Relaxed structures from a DFT study of interstitial H near the interface of amorphous SiO2 on amorphous InGaZnO4 (model 2)

They can include metastable forms and reference structures, such as a clean host or a free molecule. Learned potentials proposed many of the starting structures, and made any amorphous part.

A periodic cell (Ga20HIn20O150Si35Zn20, charge +1), relaxed in r2SCAN:
246
Lattice="11 0 0 0 11 0 0 0 26.7144" pbc="T T T"
O 6.978 1.415 0.103
In 8.435 5.796 0.059
O 3.549 9.05 0.148
Zn 9.005 1.084 0.175
O 7.267 3.932 0.489
Zn 10.659 3.456 0.598
O 6.754 6.915 0.738
Zn 5.857 0.131 0.881
O 6.813 9.471 0.891
O 9.766 10.472 0.913
Ga 2.564 10.513 1.104
Zn 2.7 7.56 1.237
O 9.804 7.689 1.191
Zn 2.277 2.604 1.635
O 4.003 6.249 1.694
O 4.246 0.044 1.806
O 9.481 2.312 1.759
O 1.448 9.18 1.81
O 0.92 4.1 1.996
O 1.639 0.867 2.147
O 9.07 5.303 2.078
In 8.574 9.103 2.141
Zn 10.797 6.421 2.248
Zn 10.625 0.69 2.351
In 7.899 3.471 2.524
In 5.76 6.69 2.585
O 3.49 3.347 2.854
O 1.529 6.83 2.921
In 2.896 5.271 3.223
O 6.61 2.001 3.3
O 7.521 7.661 3.446
O 9.097 10.695 3.442
Ga 4.585 10.285 3.49
O 6.767 5.085 3.643
Ga 1.629 8.586 3.632
O 3.536 8.794 3.721
In 0.083 3.613 3.827
Ga 8.525 5.984 3.818
O 6.394 10.207 3.778
Zn 4.782 2.43 3.872
Ga 7.588 0.606 4.016
Zn 1.916 0.826 4.223
O 0.141 1.629 4.247
O 9.135 4.034 4.378
O 4.461 6.321 4.417
O 10.123 6.682 4.386
O 3.896 0.675 4.498
O 0.932 10.027 4.618
O 1.571 4.63 5.067
Zn 6.893 8.702 5.128
Zn 10.085 0.121 5.151
Ga 5.722 5.164 5.314
O 4.535 3.677 5.443
O 8.435 1.307 5.539
O 1.783 7.785 5.53
Ga 3.718 7.768 5.469
H 6.271 1.47 5.727
O 5.008 9.101 5.981
Ga 2.795 3.61 6.121
In 0.253 6.327 6.118
O 6.644 6.758 6.116
O 8.307 9.59 6.126
O 2.369 1.779 6.296
In 8.997 3.234 6.358
O 6.999 4.23 6.429
Ga 1.043 9.473 6.459
In 4.098 0.162 6.568
O 6.001 1.147 6.595
O 10.934 10.989 6.918
O 3.973 6.715 7.035
O 9.52 5.304 7.09
Zn 7.901 0.367 7.284
O 10.878 3.043 7.314
Ga 7.719 5.817 7.326
O 2.614 9.866 7.308
Ga 0.853 1.496 7.412
O 10.849 8.311 7.442
Zn 5.563 7.797 7.487
Zn 6.235 2.884 7.592
Ga 9.034 8.83 7.607
O 2.9 4.12 7.869
O 8.097 2.267 8.122
O 1.06 6.067 8.161
Ga 2.972 5.966 8.363
O 8.176 7.393 8.364
O 4.33 0.625 8.645
Zn 10.923 4.51 8.627
O 8.365 10.126 8.798
Zn 3.301 2.522 8.912
O 1.616 1.473 9.075
O 7.154 5.229 9.07
O 5.403 8.749 9.072
O 5.365 3.062 9.222
Ga 0.646 7.812 9.235
In 3.514 9.693 9.21
O 2.549 7.731 9.546
Ga 8.607 2.683 9.846
O 4.146 5.769 9.833
Ga 8.684 6.172 9.832
Ga 5.642 4.698 10.017
O 0.506 9.575 10.039
Zn 9.828 10.564 10.04
O 9.477 4.386 10.125
O 9.971 1.497 10.156
O 10.3 7.074 10.225
In 6.999 8.95 10.346
In 5.133 1.291 10.559
Ga 0.693 2.002 10.551
O 3.53 2.574 10.903
O 1.007 3.826 10.855
O 7.374 2.169 11.134
O 3.495 10.586 11.102
Ga 3.677 7.082 11.159
O 7.854 7.115 11.194
O 6.09 10.624 11.352
O 8.72 9.738 11.53
Ga 2.688 3.93 11.705
O 5.87 4.756 11.832
In 1.549 10.12 11.766
Zn 10.56 4.682 11.925
O 5.284 7.87 11.889
O 0.89 1.101 12.126
O 2.966 5.694 12.264
In 9.643 7.955 12.265
O 2.68 8.269 12.282
In 7.642 0.419 12.446
Zn 6.936 3.393 12.702
O 10.761 6.313 12.848
In 6.682 6.43 12.822
In 4.367 9.62 12.829
Zn 1.446 7.05 13.203
O 0.291 9.066 13.32
O 6.154 1.83 13.47
O 2.568 3.437 13.472
O 8.09 4.764 13.523
O 10.336 3.48 13.612
O 9.003 0.755 13.849
O 8.153 7.613 13.847
O 2.437 10.479 13.818
In 0.934 2.11 13.922
O 5.594 10.474 14.224
In 3.466 5.09 14.294
O 5.273 6.237 14.442
Si 1.126 9.857 14.508
Si 9.175 4.123 14.58
Si 5.602 0.999 14.766
O 0.167 0.082 15.012
O 2.161 6.52 15.089
Si 9.523 0.015 15.155
O 4.149 1.552 15.235
O 8.944 9.536 15.345
O 8.28 3.058 15.418
Si 8.163 8.137 15.38
O 4.018 8.254 15.624
Si 5.292 7.254 15.741
O 1.63 2.468 15.766
O 9.855 5.038 15.752
O 6.601 8.156 15.835
O 1.42 8.922 15.782
O 6.6 1.175 16.045
Si 2.513 7.778 16.072
Si 3.161 2.421 16.155
O 3.868 3.999 16.172
O 9.195 0.833 16.497
Si 7.981 1.892 16.493
O 8.898 7.272 16.508
O 5.074 6.24 16.984
Si 9.4 5.858 17.081
Si 4.636 4.758 17.449
O 2.55 7.514 17.647
O 3.187 1.958 17.689
O 5.907 3.905 17.872
O 8.213 5.107 17.883
O 7.978 2.46 18
O 10.56 6.162 18.165
O 0.761 0.786 18.409
Si 7.396 3.867 18.512
O 3.618 4.842 18.671
Si 2.029 1.777 18.797
Si 2.568 7.925 19.214
O 9.874 9.778 19.246
O 1.402 3.192 19.264
O 2.984 9.463 19.462
Si 10.859 0.058 19.559
Si 10.85 6.549 19.72
O 1.116 7.543 19.787
O 2.894 1.089 19.986
O 3.633 7.052 20.039
O 7.381 3.902 20.12
Si 3.788 5.46 20.169
O 9.921 1.141 20.343
O 9.673 7.425 20.429
O 0.125 5.152 20.516
Si 2.554 10.611 20.534
Si 9.285 8.992 20.587
O 0.956 10.52 20.638
Si 1.258 3.994 20.663
O 5.256 5.254 20.733
O 7.691 9.057 20.944
O 2.652 4.737 21.054
Si 6.493 4.455 21.359
Si 9.386 0.592 21.781
O 0.98 2.863 21.786
O 9.811 9.979 21.825
O 7.763 0.546 21.883
O 3.187 10.476 21.987
O 5.868 3.234 22.213
Si 7.239 10.017 22.203
O 7.342 5.464 22.259
O 5.649 9.869 22.312
O 10.033 1.507 22.943
Si 4.404 10.606 23.013
Si 0.458 2.25 23.173
O 8.819 7.404 23.345
O 4.882 1.1 23.382
O 9.628 4.984 23.408
Si 8.268 5.88 23.509
Si 5.317 2.63 23.583
O 7.847 9.737 23.694
O 1.385 1.197 24.014
O 3.963 3.365 24.16
O 0.472 3.455 24.24
O 0.955 5.988 24.289
Si 8.885 8.672 24.348
O 3.901 9.922 24.382
Si 10.788 4.877 24.498
O 6.478 2.83 24.713
O 3.225 7.35 24.797
O 10.335 9.16 24.79
O 7.562 5.654 24.918
Si 2.082 6.358 25.387
O 5.59 8.308 25.438
Si 4.01 8.658 25.364
Si 1.218 1.249 25.636
Si 3.484 3.514 25.692
O 8.182 8.206 25.771
O 2.788 4.954 25.917
O 10.248 4.889 26.052
O 10.794 1.786 26.199
O 2.382 2.363 26.234
Si 6.386 2.892 26.331
O 1.567 10.798 26.258
Si 6.755 8.245 26.518
O 4.78 3.15 26.641
O 1.34 7.133 26.6
In 0.054 8.989 26.706

A periodic cell (Ga20HIn20O150Si35Zn20, charge -1), relaxed in r2SCAN:
246
Lattice="11 0 0 0 11 0 0 0 26.7144" pbc="T T T"
In 0.051 9.047 0.05
In 8.453 5.854 0.098
O 3.542 9.03 0.158
Zn 9.031 1.191 0.254
O 7.343 3.937 0.404
Zn 10.859 3.538 0.562
O 6.728 6.962 0.749
O 6.822 9.549 0.926
O 9.777 10.546 0.952
Zn 6.131 0.402 1.146
Ga 2.629 10.515 1.118
Zn 2.676 7.538 1.248
O 9.765 7.759 1.23
O 3.954 6.198 1.692
O 4.321 0.057 1.781
Zn 2.467 2.507 1.775
O 9.76 2.49 1.832
O 1.475 9.179 1.808
O 1.143 4.068 2.019
O 9.068 5.328 2.09
O 1.677 0.831 2.179
In 8.52 9.169 2.212
Zn 10.614 0.66 2.435
O 7.207 1.477 2.407
Zn 10.698 6.569 2.404
In 7.92 3.418 2.454
In 5.711 6.644 2.589
O 1.497 6.829 2.944
O 3.642 3.3 3.004
In 2.826 5.195 3.197
O 7.453 7.615 3.461
Ga 4.575 10.289 3.465
O 9.076 10.651 3.533
O 6.724 5.007 3.612
Ga 1.662 8.586 3.636
In 10.991 3.513 3.67
O 3.562 8.754 3.705
Ga 8.451 5.934 3.837
O 6.364 10.203 3.838
Ga 7.47 0.699 4.073
Zn 4.782 2.377 4.218
Zn 1.892 0.798 4.307
O 0.134 1.583 4.285
H 6.336 2.196 4.437
O 9.098 4.017 4.356
O 4.423 6.243 4.415
O 10.032 6.704 4.407
O 3.819 0.587 4.547
O 0.934 9.98 4.637
O 1.465 4.595 5.067
Zn 6.864 8.692 5.124
Zn 10.03 0.037 5.197
Ga 5.687 5.106 5.335
O 8.49 1.284 5.534
O 1.782 7.739 5.543
Ga 3.709 7.684 5.468
O 4.447 3.713 5.709
O 5.002 8.975 6.002
In 0.236 6.278 6.075
O 6.616 6.695 6.132
O 8.305 9.53 6.125
Ga 2.655 3.612 6.193
O 2.321 1.774 6.338
In 8.963 3.174 6.342
O 6.994 4.188 6.42
Ga 1.06 9.433 6.467
In 4.223 0.036 6.587
O 6.035 0.924 6.598
O 10.937 10.925 6.946
O 9.515 5.266 7.076
O 3.932 6.64 7.061
Zn 7.747 0.3 7.225
Zn 6.109 2.684 7.345
Ga 7.702 5.748 7.322
O 2.636 9.823 7.311
Ga 0.824 1.449 7.428
O 10.818 2.976 7.363
Zn 5.533 7.713 7.508
O 10.844 8.286 7.454
Ga 9.031 8.794 7.595
O 2.686 4.074 7.973
O 8.058 2.239 8.105
O 1.015 6.077 8.178
Ga 2.922 5.914 8.388
O 8.183 7.35 8.358
Zn 10.899 4.492 8.568
O 4.24 0.597 8.706
O 8.345 10.08 8.8
Zn 3.252 2.448 8.903
O 1.54 1.417 9.125
O 5.348 3.043 9.073
O 7.149 5.211 9.087
O 5.376 8.7 9.085
Ga 0.619 7.78 9.226
In 3.485 9.662 9.226
O 2.522 7.702 9.587
Ga 8.56 2.689 9.786
O 4.118 5.728 9.844
Ga 8.668 6.157 9.825
Ga 5.61 4.631 9.951
O 0.476 9.543 10.05
Zn 9.821 10.556 9.99
O 9.471 4.372 10.127
O 9.876 1.482 10.265
O 10.288 7.05 10.259
In 7.016 8.965 10.29
In 5.212 1.31 10.458
Ga 0.615 1.98 10.575
O 3.608 2.578 10.893
O 0.997 3.774 10.931
O 7.313 2.178 11.096
O 3.465 10.534 11.128
Ga 3.646 7.055 11.159
O 7.836 7.125 11.182
O 6.092 10.618 11.339
O 8.726 9.737 11.528
Ga 2.703 3.877 11.703
O 5.853 4.736 11.789
In 1.528 10.089 11.767
Zn 10.541 4.683 11.903
O 5.242 7.838 11.913
O 0.872 1.07 12.145
In 9.628 7.944 12.245
O 2.933 5.657 12.266
O 2.649 8.23 12.319
In 7.677 0.437 12.383
Zn 6.89 3.382 12.681
In 6.658 6.415 12.777
In 4.362 9.611 12.812
O 10.717 6.29 12.883
Zn 1.413 7.011 13.189
O 0.256 9.057 13.33
O 6.186 1.804 13.488
O 2.603 3.391 13.486
O 8.062 4.738 13.524
O 10.325 3.463 13.628
O 8.132 7.59 13.841
O 2.416 10.466 13.838
O 8.979 0.751 13.856
In 0.933 2.1 13.914
In 3.462 5.079 14.271
O 5.55 10.45 14.25
O 5.277 6.204 14.44
Si 1.103 9.84 14.508
Si 9.156 4.109 14.575
Si 5.604 0.977 14.764
O 0.147 0.06 15.034
O 2.146 6.481 15.102
Si 9.504 0.004 15.152
O 4.158 1.557 15.24
O 8.913 9.529 15.346
O 8.266 3.055 15.438
Si 8.145 8.125 15.364
O 4.005 8.225 15.608
Si 5.285 7.234 15.724
O 1.622 2.449 15.77
O 9.836 5.031 15.751
O 6.587 8.143 15.834
O 1.401 8.893 15.779
O 6.588 1.153 16.061
Si 3.157 2.42 16.144
Si 2.501 7.754 16.056
O 3.855 4.001 16.174
O 9.181 0.819 16.503
Si 7.968 1.878 16.497
O 8.885 7.271 16.504
O 5.082 6.233 16.982
Si 9.381 5.855 17.073
Si 4.628 4.756 17.444
O 2.554 7.511 17.638
O 3.19 1.969 17.686
O 5.888 3.891 17.88
O 8.188 5.104 17.869
O 7.963 2.451 18.007
O 10.531 6.153 18.175
O 0.77 0.802 18.422
Si 7.383 3.862 18.508
O 3.616 4.867 18.67
Si 2.04 1.793 18.8
Si 2.555 7.948 19.194
O 1.423 3.209 19.276
O 9.889 9.79 19.265
O 2.983 9.485 19.435
Si 10.875 0.07 19.575
Si 10.848 6.562 19.72
O 1.094 7.585 19.753
O 2.912 1.103 19.984
O 3.601 7.08 20.045
O 7.386 3.923 20.115
Si 3.806 5.494 20.162
O 9.944 1.157 20.358
O 9.676 7.436 20.442
O 0.172 5.18 20.521
Si 2.577 10.623 20.531
Si 9.3 9.009 20.612
O 0.98 10.533 20.645
Si 1.295 4.01 20.68
O 5.302 5.354 20.678
O 7.71 9.087 20.969
O 2.699 4.743 21.061
Si 6.481 4.486 21.341
Si 9.418 0.612 21.804
O 1.012 2.878 21.796
O 9.843 9.998 21.836
O 7.795 0.573 21.892
O 3.227 10.472 21.97
O 5.743 3.268 22.099
Si 7.266 10.048 22.238
O 7.338 5.436 22.292
O 5.678 9.896 22.342
O 10.075 1.526 22.953
Si 4.42 10.63 23.031
Si 0.496 2.279 23.201
O 8.781 7.444 23.346
O 4.885 1.137 23.355
O 9.656 5.048 23.399
Si 5.271 2.688 23.518
Si 8.275 5.905 23.528
O 7.891 9.786 23.715
O 1.432 1.238 24.036
O 3.912 3.384 24.12
O 0.489 3.507 24.228
O 1.001 6.022 24.254
Si 8.888 8.689 24.388
O 3.896 9.947 24.384
Si 10.818 4.936 24.494
O 6.476 3.007 24.555
O 3.27 7.37 24.787
O 10.353 9.134 24.819
O 7.599 5.687 24.943
Si 2.112 6.392 25.377
O 5.617 8.378 25.449
Si 4.031 8.686 25.382
Si 1.268 1.278 25.671
Si 3.514 3.535 25.684
O 8.173 8.241 25.799
O 2.809 4.976 25.897
O 10.291 4.953 26.046
O 10.844 1.84 26.188
Si 6.473 2.932 26.185
O 2.443 2.379 26.255
O 1.603 10.82 26.274
O 7.081 1.435 26.478
O 4.862 3.182 26.555
O 1.346 7.163 26.57
Si 6.752 8.325 26.57

A periodic cell (Ga20HIn20O150Si35Zn20, charge -1), relaxed in r2SCAN:
246
Lattice="11 0 0 0 11 0 0 0 26.7144" pbc="T T T"
In 0.029 9.005 0.042
Zn 9.042 1.072 0.152
O 7.018 1.493 0.159
In 8.509 5.893 0.196
O 3.496 9.032 0.171
Zn 10.758 3.447 0.569
O 7.251 4.033 0.56
O 6.783 7.007 0.792
O 6.838 9.601 0.991
O 9.782 10.481 1.001
Ga 2.561 10.504 1.12
O 9.693 7.696 1.177
Zn 2.693 7.551 1.286
Zn 6.077 0.399 1.437
O 9.516 2.343 1.611
O 3.996 6.216 1.696
O 4.237 0.016 1.822
Zn 2.31 2.529 1.776
O 1.414 9.159 1.819
O 0.972 4.017 2.05
O 1.604 0.819 2.149
O 9.194 5.286 2.286
Zn 10.748 6.595 2.344
In 8.541 9.198 2.297
Zn 10.544 0.761 2.416
In 7.876 3.374 2.511
In 5.766 6.61 2.598
O 3.616 3.325 2.854
O 1.52 6.812 2.93
O 6.5 1.821 3.14
In 2.843 5.197 3.181
O 7.457 7.671 3.477
Ga 4.505 10.224 3.484
O 8.895 10.857 3.539
O 6.878 5.072 3.7
Ga 1.556 8.574 3.66
O 3.478 8.723 3.714
In 10.862 3.667 3.799
O 6.309 10.197 3.793
Ga 8.599 6.136 3.938
Zn 4.781 2.341 3.982
H 8.905 3.09 3.974
O 0.138 1.686 4.214
Zn 1.869 0.836 4.266
O 10.089 7.239 4.311
Ga 7.325 0.686 4.449
O 4.463 6.241 4.406
O 3.804 0.611 4.494
O 0.88 10.037 4.616
O 1.619 4.626 4.993
Zn 10.051 0.189 5.136
Zn 6.84 8.711 5.118
O 9.737 4.867 5.163
Ga 5.755 5.132 5.302
Ga 3.685 7.691 5.436
O 4.592 3.613 5.55
O 1.756 7.779 5.54
O 8.589 1.448 5.669
In 0.184 6.322 5.98
O 4.975 9.016 5.965
Ga 2.773 3.621 6.087
O 6.639 6.747 6.124
O 8.228 9.641 6.103
O 6.132 0.994 6.193
O 2.337 1.81 6.277
O 7.034 4.235 6.434
Ga 1.01 9.495 6.449
In 4.255 0.075 6.502
In 9.028 3.341 6.558
O 10.935 0.021 6.913
O 3.967 6.663 7.016
O 2.615 9.896 7.247
Zn 7.843 0.445 7.285
Zn 6.105 2.694 7.259
Ga 0.864 1.517 7.408
Ga 7.555 5.814 7.435
O 10.774 8.343 7.423
O 10.884 3.072 7.491
Zn 5.525 7.782 7.49
Ga 8.957 8.875 7.573
O 9.338 5.378 7.789
O 2.81 4.104 7.852
O 1.03 6.106 8.059
O 7.999 2.3 8.175
Ga 2.921 5.944 8.314
O 7.986 7.564 8.441
O 4.375 0.597 8.565
Zn 3.309 2.497 8.841
Zn 0.019 4.542 8.777
O 8.34 10.204 8.774
O 5.365 3.017 9.006
O 1.635 1.425 9.084
O 6.978 5.341 9.147
O 5.313 8.718 9.081
In 3.455 9.705 9.149
Ga 0.608 7.799 9.158
O 2.518 7.723 9.513
Ga 8.725 6.08 9.712
O 4.014 5.664 9.838
Ga 8.544 2.662 9.873
Ga 5.528 4.585 9.969
O 0.48 9.554 10.014
Zn 9.814 10.553 10
O 9.921 1.48 10.197
O 10.327 7.003 10.191
In 7.042 8.851 10.204
O 9.347 4.314 10.344
In 5.202 1.275 10.427
Ga 0.649 1.999 10.5
O 3.646 2.651 10.829
O 0.98 3.839 10.774
O 3.461 10.612 11.037
O 7.275 2.078 11.116
Ga 3.644 7.067 11.096
O 7.903 7.039 11.157
O 6.061 10.538 11.291
O 8.712 9.682 11.485
Ga 2.684 3.94 11.617
In 1.536 10.117 11.725
O 5.808 4.676 11.806
O 5.267 7.79 11.838
Zn 10.476 4.627 11.967
O 0.894 1.112 12.079
O 2.913 5.7 12.243
In 9.639 7.886 12.192
O 2.685 8.28 12.249
In 7.604 0.321 12.406
Zn 6.89 3.337 12.677
In 6.681 6.367 12.725
In 4.413 9.611 12.685
O 10.764 6.272 12.858
Zn 1.448 7.034 13.148
O 0.278 9.044 13.281
O 2.572 3.415 13.395
O 6.173 1.776 13.493
O 10.323 3.397 13.645
O 8.06 4.671 13.554
O 8.148 7.542 13.815
O 2.394 10.512 13.78
O 8.909 0.655 13.868
In 0.977 2.065 13.889
In 3.469 5.066 14.229
O 5.556 10.42 14.19
O 5.279 6.204 14.396
Si 1.107 9.842 14.462
Si 9.153 4.036 14.601
Si 5.595 0.935 14.754
O 0.134 0.051 14.995
O 2.171 6.484 15.075
O 4.147 1.513 15.224
Si 9.494 10.937 15.153
Si 8.159 8.059 15.342
O 8.993 9.429 15.362
O 8.274 2.987 15.478
O 4.022 8.226 15.597
O 1.653 2.472 15.736
Si 5.297 7.228 15.684
O 1.428 8.902 15.732
O 9.854 4.959 15.765
O 6.594 8.145 15.786
Si 2.518 7.757 16.032
O 6.567 1.092 16.064
Si 3.181 2.411 16.13
O 3.904 3.979 16.143
O 9.156 0.733 16.513
Si 7.95 1.803 16.521
O 8.814 7.16 16.499
O 5.104 6.222 16.945
Si 9.406 5.791 17.084
Si 4.672 4.743 17.416
O 2.557 7.527 17.62
O 3.205 1.963 17.67
O 5.941 3.898 17.866
O 7.932 2.36 18.041
O 8.295 5 17.955
O 10.572 6.183 18.143
O 0.791 0.783 18.396
Si 7.409 3.795 18.55
O 3.664 4.829 18.651
Si 2.054 1.779 18.782
Si 2.597 7.924 19.187
O 9.906 9.783 19.244
O 1.424 3.191 19.253
O 3.022 9.458 19.461
Si 10.897 0.057 19.553
Si 10.872 6.556 19.7
O 1.15 7.537 19.773
O 2.928 1.091 19.963
O 3.674 7.046 19.994
Si 3.825 5.455 20.147
O 7.369 3.859 20.162
O 9.972 1.153 20.332
O 9.706 7.438 20.425
O 0.142 5.153 20.488
Si 2.599 10.616 20.529
Si 9.315 9.005 20.591
O 1 10.517 20.625
Si 1.279 4 20.651
O 5.278 5.249 20.752
O 7.723 9.079 20.949
O 2.671 4.753 21.024
Si 6.496 4.434 21.411
O 7.803 0.575 21.84
Si 9.428 0.612 21.772
O 1.008 2.878 21.78
O 9.854 9.999 21.813
O 3.241 10.513 21.977
O 5.848 3.216 22.248
Si 7.272 10.055 22.203
O 7.33 5.426 22.347
O 5.684 9.899 22.319
O 10.071 1.525 22.931
Si 4.432 10.611 23.047
Si 0.493 2.276 23.183
O 9.65 5.06 23.429
O 8.74 7.453 23.372
O 4.918 1.092 23.458
Si 5.33 2.635 23.649
Si 8.266 5.907 23.585
O 7.901 9.823 23.685
O 1.442 1.229 23.997
O 3.97 3.367 24.202
O 0.48 3.498 24.219
O 0.986 6.012 24.302
Si 8.869 8.717 24.386
O 3.884 9.877 24.363
Si 10.806 4.918 24.524
O 6.502 2.886 24.755
O 3.275 7.325 24.845
O 10.345 9.145 24.81
O 7.64 5.694 25.026
Si 2.098 6.367 25.426
Si 4.018 8.663 25.414
O 5.604 8.39 25.529
Si 1.259 1.238 25.63
Si 3.49 3.513 25.743
O 8.152 8.339 25.805
O 2.769 4.943 25.947
O 10.816 1.775 26.112
O 10.275 4.913 26.077
O 2.408 2.345 26.248
O 1.583 10.784 26.243
Si 6.415 2.95 26.386
O 1.333 7.142 26.618
Si 6.765 8.383 26.625
O 4.803 3.196 26.672

A periodic cell (Ga20HIn20O150Si35Zn20, charge -1), relaxed in r2SCAN:
246
Lattice="11 0 0 0 11 0 0 0 26.7144" pbc="T T T"
O 1.344 6.994 0.02
In 8.294 5.745 0.076
In 0.037 9.017 0.082
Zn 8.906 0.992 0.216
O 6.936 1.357 0.155
O 3.479 9.055 0.164
Zn 10.469 3.379 0.507
O 7.177 3.911 0.529
O 6.72 6.979 0.744
O 6.891 9.561 1.001
O 9.774 10.473 1.008
Ga 2.55 10.529 1.125
Zn 2.748 7.596 1.34
O 9.867 7.693 1.265
Zn 6.112 0.319 1.572
Zn 2.03 2.652 1.636
O 9.383 2.281 1.703
Zn 0.05 6.183 1.698
O 4.048 6.26 1.705
O 4.22 0.018 1.841
O 0.714 4.194 1.785
O 1.458 9.14 1.83
O 9.027 5.303 2.038
O 1.546 0.857 2.072
In 8.626 9.112 2.287
Zn 10.477 0.739 2.464
In 7.908 3.444 2.626
In 5.837 6.617 2.617
H 4.796 3.901 2.788
O 1.514 6.703 2.961
O 6.573 1.874 3.192
In 3.057 5.232 3.245
O 2.55 3.203 3.44
O 7.525 7.66 3.463
Ga 4.457 10.25 3.526
O 8.894 10.766 3.552
O 6.902 5.101 3.724
Ga 1.516 8.485 3.661
O 3.447 8.737 3.736
O 6.279 10.209 3.747
Zn 4.646 2.571 3.805
In 0.326 3.664 3.849
Ga 8.692 6.022 3.795
Zn 1.887 0.88 4.143
O 0.118 1.65 4.221
Ga 7.304 0.659 4.441
O 9.334 4.102 4.369
O 4.515 6.311 4.445
O 3.817 0.726 4.452
O 0.874 10.004 4.585
O 9.991 6.939 4.652
Zn 10.075 0.122 5.128
Zn 6.876 8.688 5.097
O 1.479 4.752 5.329
Ga 5.79 5.146 5.335
Ga 3.697 7.76 5.467
O 8.597 1.379 5.605
O 4.555 3.69 5.559
O 1.768 7.801 5.571
O 5.006 9.067 5.951
O 8.241 9.609 6.143
O 6.155 0.985 6.223
Ga 2.773 3.657 6.173
In 0.233 6.351 6.183
O 6.634 6.745 6.185
O 2.42 1.828 6.397
In 9.088 3.265 6.364
O 7.083 4.221 6.409
Ga 1.072 9.498 6.436
In 4.228 0.198 6.488
O 10.968 10.992 6.916
O 3.936 6.742 7.054
O 9.553 5.283 7.216
Zn 7.85 0.396 7.268
Zn 6.184 2.697 7.266
Ga 7.745 5.801 7.344
O 2.664 9.942 7.254
Ga 0.903 1.47 7.444
O 10.882 2.989 7.469
Zn 5.553 7.795 7.479
O 10.87 8.355 7.487
Ga 9.046 8.85 7.574
O 2.84 4.137 7.948
O 8.067 2.266 8.117
O 1.066 6.119 8.261
Ga 2.968 5.972 8.38
O 8.219 7.417 8.385
O 4.421 0.643 8.59
Zn 10.987 4.515 8.662
O 8.376 10.139 8.8
Zn 3.329 2.497 8.867
O 5.426 3.075 9.003
O 1.656 1.413 9.135
O 7.194 5.253 9.092
O 5.418 8.752 9.067
In 3.545 9.737 9.146
Ga 0.659 7.834 9.248
O 2.58 7.793 9.58
Ga 8.601 2.717 9.793
O 4.174 5.783 9.825
Ga 8.723 6.183 9.827
Ga 5.647 4.658 9.923
Zn 9.841 10.587 10.011
O 0.495 9.586 10.063
O 9.937 1.517 10.228
O 9.492 4.392 10.18
O 10.335 7.08 10.279
In 7.061 8.966 10.274
In 5.292 1.355 10.412
Ga 0.675 2.003 10.541
O 3.708 2.655 10.849
O 1.043 3.811 10.876
O 7.354 2.18 11.097
Ga 3.698 7.112 11.129
O 3.505 10.602 11.055
O 7.885 7.139 11.191
O 6.115 10.64 11.315
O 8.745 9.752 11.533
Ga 2.751 3.923 11.66
In 1.586 10.129 11.742
O 5.896 4.754 11.766
Zn 10.581 4.696 11.918
O 5.304 7.874 11.881
O 0.913 1.107 12.12
O 2.978 5.702 12.235
In 9.669 7.96 12.252
O 2.716 8.284 12.306
In 7.68 0.432 12.404
Zn 6.922 3.402 12.669
In 4.426 9.667 12.736
In 6.691 6.432 12.769
O 10.774 6.307 12.89
Zn 1.468 7.054 13.16
O 0.308 9.079 13.309
O 2.631 3.423 13.44
O 6.216 1.833 13.49
O 8.081 4.741 13.549
O 10.35 3.469 13.626
O 8.17 7.59 13.847
O 2.45 10.516 13.81
O 8.985 0.722 13.876
In 0.974 2.118 13.893
In 3.49 5.101 14.246
O 5.594 10.473 14.213
O 5.299 6.235 14.428
Si 1.149 9.869 14.486
Si 9.181 4.102 14.585
Si 5.632 0.992 14.755
O 0.181 0.078 15.021
O 2.183 6.506 15.078
O 4.182 1.561 15.23
Si 9.541 10.985 15.162
Si 8.175 8.114 15.373
O 8.996 9.491 15.371
O 8.31 3.036 15.452
O 4.036 8.245 15.638
O 1.656 2.488 15.743
Si 5.314 7.253 15.722
O 9.86 5.018 15.767
O 6.61 8.172 15.82
O 1.448 8.923 15.76
Si 2.527 7.768 16.049
O 6.611 1.146 16.057
Si 3.187 2.435 16.13
O 3.897 4.008 16.154
O 9.203 0.79 16.515
Si 7.995 1.857 16.502
O 8.85 7.227 16.528
O 5.119 6.238 16.976
Si 9.403 5.832 17.093
Si 4.668 4.758 17.429
O 2.543 7.491 17.629
O 3.197 1.971 17.668
O 5.932 3.897 17.862
O 8.261 5.057 17.942
O 7.976 2.413 18.019
O 10.571 6.178 18.163
O 0.777 0.783 18.396
Si 7.407 3.823 18.533
O 3.648 4.833 18.654
Si 2.045 1.775 18.777
Si 2.587 7.91 19.189
O 9.893 9.771 19.249
O 1.414 3.181 19.266
O 2.999 9.451 19.423
Si 10.879 0.053 19.551
Si 10.868 6.547 19.72
O 1.148 7.524 19.793
O 2.92 1.078 19.955
O 3.667 7.045 20.008
O 7.356 3.838 20.142
Si 3.807 5.451 20.152
O 9.943 1.143 20.326
O 9.707 7.43 20.445
O 0.13 5.141 20.503
Si 2.585 10.599 20.505
Si 9.312 8.995 20.604
O 0.987 10.514 20.618
Si 1.267 3.988 20.663
O 5.26 5.227 20.742
O 2.657 4.747 21.032
O 7.723 9.048 20.972
Si 6.493 4.428 21.387
O 7.769 0.541 21.849
Si 9.393 0.606 21.766
O 0.995 2.871 21.797
O 9.846 10.002 21.818
O 3.245 10.449 21.938
O 7.364 5.464 22.231
Si 7.27 10.014 22.234
O 5.864 3.237 22.275
O 5.687 9.819 22.357
O 10.015 1.545 22.915
Si 4.418 10.557 23.023
Si 0.444 2.271 23.187
O 4.9 1.054 23.37
O 9.654 5.07 23.38
O 8.76 7.449 23.361
Si 8.258 5.908 23.505
Si 5.308 2.586 23.63
O 7.917 9.803 23.714
O 1.357 1.201 24.011
O 3.927 3.281 24.187
O 0.433 3.483 24.237
O 3.837 9.852 24.34
O 0.985 5.99 24.357
Si 8.887 8.688 24.405
Si 10.775 4.918 24.51
O 6.444 2.782 24.772
O 10.36 9.111 24.839
O 7.528 5.64 24.886
O 3.255 7.304 24.913
Si 4.008 8.666 25.419
Si 2.11 6.304 25.483
O 5.605 8.439 25.519
Si 1.148 1.201 25.639
Si 3.449 3.427 25.724
O 8.163 8.252 25.809
O 2.805 4.885 25.95
O 10.167 4.92 26.03
O 10.694 1.72 26.118
O 2.295 2.332 26.247
O 1.528 10.758 26.246
Si 6.34 2.813 26.403
Si 6.767 8.376 26.618
O 4.719 3.046 26.68
